Relaxed structures: FrAg2CuTe2

In FrAg2CuTe2, a fraction x of the Te atoms was replaced by S. Every composition used one cell of 12 atoms with 4 of these sites, and the atoms and the lattice relaxed.

FrAg2CuTe2 (C2/m), relaxed in r2SCAN (VASP):
{"group": "C2/m", "cell": {"a": 9.494, "b": 6.125, "c": 8.014, "beta": 90.74}, "sites": [["Ag", "4f", 0.25, 0.25, 0.5], ["Cu", "2d", 0, 0.5, 0.5], ["Fr", "2a", 0, 0, 0], ["Te", "4i", 0.1478, 0.5, 0.2512]]}

FrAg2CuTe2 (C2/m), relaxed in HSE06 (VASP) (doubtful: it relaxed to a cell whose proportions differ from the given one's by over 8%):
{"group": "C2/m", "cell": {"a": 10.151, "b": 6.27, "c": 7.673, "beta": 90.57}, "sites": [["Ag", "4f", 0.25, 0.25, 0.5], ["Cu", "2d", 0, 0.5, 0.5], ["Fr", "2a", 0, 0, 0], ["Te", "4i", 0.1537, 0.5, 0.7505]]}

Fr2Ag4Cu2Te3S (Cm), relaxed in PBEsol (VASP):
{"group": "Cm", "cell": {"a": 17.553, "b": 5.991, "c": 9.403, "beta": 122.33}, "sites": [["Ag", "4b", 0.242, 0.2491, 0.9965], ["Ag", "4b", 0.2499, 0.2465, 0.4975], ["Cu", "2a", 0.2406, 0, 0.738], ["Cu", "2a", 0.2461, 0.5, 0.2482], ["Fr", "2a", 0.0037, 0, 0.0282], ["Fr", "2a", 0.0248, 0.5, 0.5016], ["S", "2a", 0.1362, 0, 0.4766], ["Te", "2a", 0.1093, 0.5, 0.965], ["Te", "2a", 0.3733, 0, 0.0232], ["Te", "2a", 0.3821, 0.5, 0.5312]]}

Fr2Ag4Cu2Te3S (Cm), relaxed in HSE06 (VASP) (doubtful: it relaxed to a cell whose proportions differ from the given one's by over 8%):
{"group": "Cm", "cell": {"a": 17.702, "b": 6.197, "c": 10.116, "beta": 123.37}, "sites": [["Ag", "4b", 0.2494, 0.2554, 0.9978], ["Ag", "4b", 0.2573, 0.2507, 0.5126], ["Cu", "2a", 0.2548, 0, 0.7573], ["Cu", "2a", 0.2566, 0.5, 0.2489], ["Fr", "2a", 0.4795, 0, 0.4604], ["Fr", "2a", 0.496, 0.5, 0.0174], ["S", "2a", 0.3602, 0.5, 0.1976], ["Te", "2a", 0.1219, 0, 0.7761], ["Te", "2a", 0.1299, 0.5, 0.2844], ["Te", "2a", 0.3875, 0, 0.737]]}

FrAg2CuTeS (Cm), relaxed in r2SCAN (VASP):
{"group": "Cm", "cell": {"a": 9.516, "b": 5.974, "c": 7.363, "beta": 90.6}, "sites": [["Ag", "4b", 0.2518, 0.2484, 0.4849], ["Cu", "2a", 0.4998, 0, 0.4767], ["Fr", "2a", 0.4999, 0.5, 0.0462], ["S", "2a", 0.3485, 0, 0.2572], ["Te", "2a", 0.1484, 0.5, 0.75]]}

FrAg2CuTeS (Cm), relaxed in PBEsol (VASP):
{"group": "Cm", "cell": {"a": 9.391, "b": 5.898, "c": 7.169, "beta": 90.24}, "sites": [["Ag", "4b", 0.252, 0.2479, 0.4852], ["Cu", "2a", 0.0002, 0.5, 0.4755], ["Fr", "2a", 0.4997, 0.5, 0.0464], ["S", "2a", 0.3477, 0, 0.2517], ["Te", "2a", 0.1484, 0.5, 0.7559]]}

FrAg2CuTeS (Cm), relaxed in HSE06 (VASP):
{"group": "Cm", "cell": {"a": 10.03, "b": 6.099, "c": 7.21, "beta": 91.59}, "sites": [["Ag", "4b", 0.2529, 0.2464, 0.487], ["Cu", "2a", 0.4965, 0, 0.4796], ["Fr", "2a", 0.0002, 0, 0.0388], ["S", "2a", 0.3442, 0, 0.2606], ["Te", "2a", 0.1533, 0.5, 0.7471]]}

Fr2Ag4Cu2TeS3 (Cm), relaxed in PBEsol (VASP):
{"group": "Cm", "cell": {"a": 16.351, "b": 5.875, "c": 9.459, "beta": 124.22}, "sites": [["Ag", "4b", 0.2494, 0.2525, 0.998], ["Ag", "4b", 0.2578, 0.2506, 0.5114], ["Cu", "2a", 0.2532, 0.5, 0.2553], ["Cu", "2a", 0.2585, 0, 0.757], ["Fr", "2a", 0.4804, 0, 0.4584], ["Fr", "2a", 0.4995, 0.5, 0.0188], ["S", "2a", 0.1376, 0.5, 0.297], ["S", "2a", 0.3701, 0.5, 0.2163], ["S", "2a", 0.3785, 0, 0.7254], ["Te", "2a", 0.1077, 0, 0.7531]]}

Fr2Ag4Cu2TeS3 (Cm), relaxed in HSE06 (VASP):
{"group": "Cm", "cell": {"a": 16.745, "b": 6.074, "c": 9.983, "beta": 124.63}, "sites": [["Ag", "4b", 0.249, 0.2539, 0.9991], ["Ag", "4b", 0.2573, 0.2506, 0.5097], ["Cu", "2a", 0.2541, 0.5, 0.2555], ["Cu", "2a", 0.2553, 0, 0.7513], ["Fr", "2a", 0.4847, 0, 0.4643], ["Fr", "2a", 0.5, 0.5, 0.0186], ["S", "2a", 0.1435, 0.5, 0.3028], ["S", "2a", 0.3655, 0.5, 0.2093], ["S", "2a", 0.3713, 0, 0.716], ["Te", "2a", 0.1131, 0, 0.7645]]}

FrAg2CuS2 (C2/m), relaxed in r2SCAN (VASP):
{"group": "C2/m", "cell": {"a": 9.586, "b": 5.914, "c": 6.573, "beta": 91.39}, "sites": [["Ag", "4f", 0.25, 0.25, 0.5], ["Cu", "2d", 0, 0.5, 0.5], ["Fr", "2a", 0, 0, 0], ["S", "4i", 0.1522, 0.5, 0.7448]]}
